Relaxed crystal structures

KBi(CO3)2 (C2/c), relaxed in HSE06:
{"group": "C2/c", "cell": {"a": 8.688, "b": 9.906, "c": 7.233, "beta": 113.18}, "sites": [["K", "4e", 0, 0.1279, 0.25], ["Bi", "4e", 0, 0.5896, 0.25], ["C", "8f", 0.2289, 0.3835, 0.2681], ["O", "8f", 0.0815, 0.3939, 0.1188], ["O", "8f", 0.1832, 0.2196, 0.7065], ["O", "8f", 0.2298, 0.0151, 0.6113]]}

BiAl(BO3)2 (C2), relaxed in HSE06:
{"group": "C2", "cell": {"a": 7.253, "b": 5.895, "c": 7.006, "beta": 105.66}, "sites": [["Bi", "2a", 0, 0, 0], ["Al", "2b", 0, 0.7915, 0.5], ["B", "4c", 0.2499, 0.6202, 0.2811], ["O", "4c", 0.1047, 0.9619, 0.7101], ["O", "4c", 0.1668, 0.6269, 0.4297], ["O", "4c", 0.2079, 0.7511, 0.1132]]}

BiAl(BO3)2 (R-3), relaxed in HSEsol:
{"group": "R-3", "cell": {"a": 4.74, "c": 15.362}, "sites": [["Bi", "3a", 0, 0, 0], ["Al", "3b", 0, 0, 0.5], ["B", "6c", 0, 0, 0.2359], ["O", "18f", 0.2579, -0.0536, 0.2391]]}

BiAl(BO3)2 (C2), relaxed in HSEsol:
{"group": "C2", "cell": {"a": 7.291, "b": 5.673, "c": 6.911, "beta": 106.07}, "sites": [["Bi", "2a", 0, 0, 0], ["Al", "2b", 0, 0.7656, 0.5], ["B", "4c", 0.2496, 0.602, 0.2809], ["O", "4c", 0.1024, 0.9438, 0.712], ["O", "4c", 0.1651, 0.5953, 0.4291], ["O", "4c", 0.2071, 0.7436, 0.1147]]}

LuBi(BO3)2 (R-3), relaxed in HSE06:
{"group": "R-3", "cell": {"a": 5.014, "c": 16.753}, "sites": [["Lu", "3a", 0, 0, 0], ["Bi", "3b", 0, 0, 0.5], ["B", "6c", 0, 0, 0.2527], ["O", "18f", 0.0189, 0.2831, 0.7474]]}

SrBiO3 (P21/c), relaxed in HSE06:
{"group": "P2_1/c", "cell": {"a": 5.933, "b": 6.108, "c": 10.34, "beta": 124.91}, "sites": [["Sr", "4e", 0.237, 0.0489, 0.7507], ["Bi", "2a", 0, 0, 0], ["Bi", "2d", 0.5, 0, 0.5], ["O", "4e", 0.1294, 0.2172, 0.4418], ["O", "4e", 0.2332, 0.6924, 0.4484], ["O", "4e", 0.3392, 0.0415, 0.2361]]}

BaBiO3 (P21/c), relaxed in HSE06:
{"group": "P2_1/c", "cell": {"a": 6.165, "b": 6.148, "c": 10.613, "beta": 125.22}, "sites": [["Ba", "4e", 0.2424, 0.0153, 0.7491], ["Bi", "2a", 0, 0, 0], ["Bi", "2d", 0.5, 0, 0.5], ["O", "4e", 0.1807, 0.242, 0.4615], ["O", "4e", 0.2174, 0.7224, 0.4624], ["O", "4e", 0.3079, 0.0103, 0.2378]]}
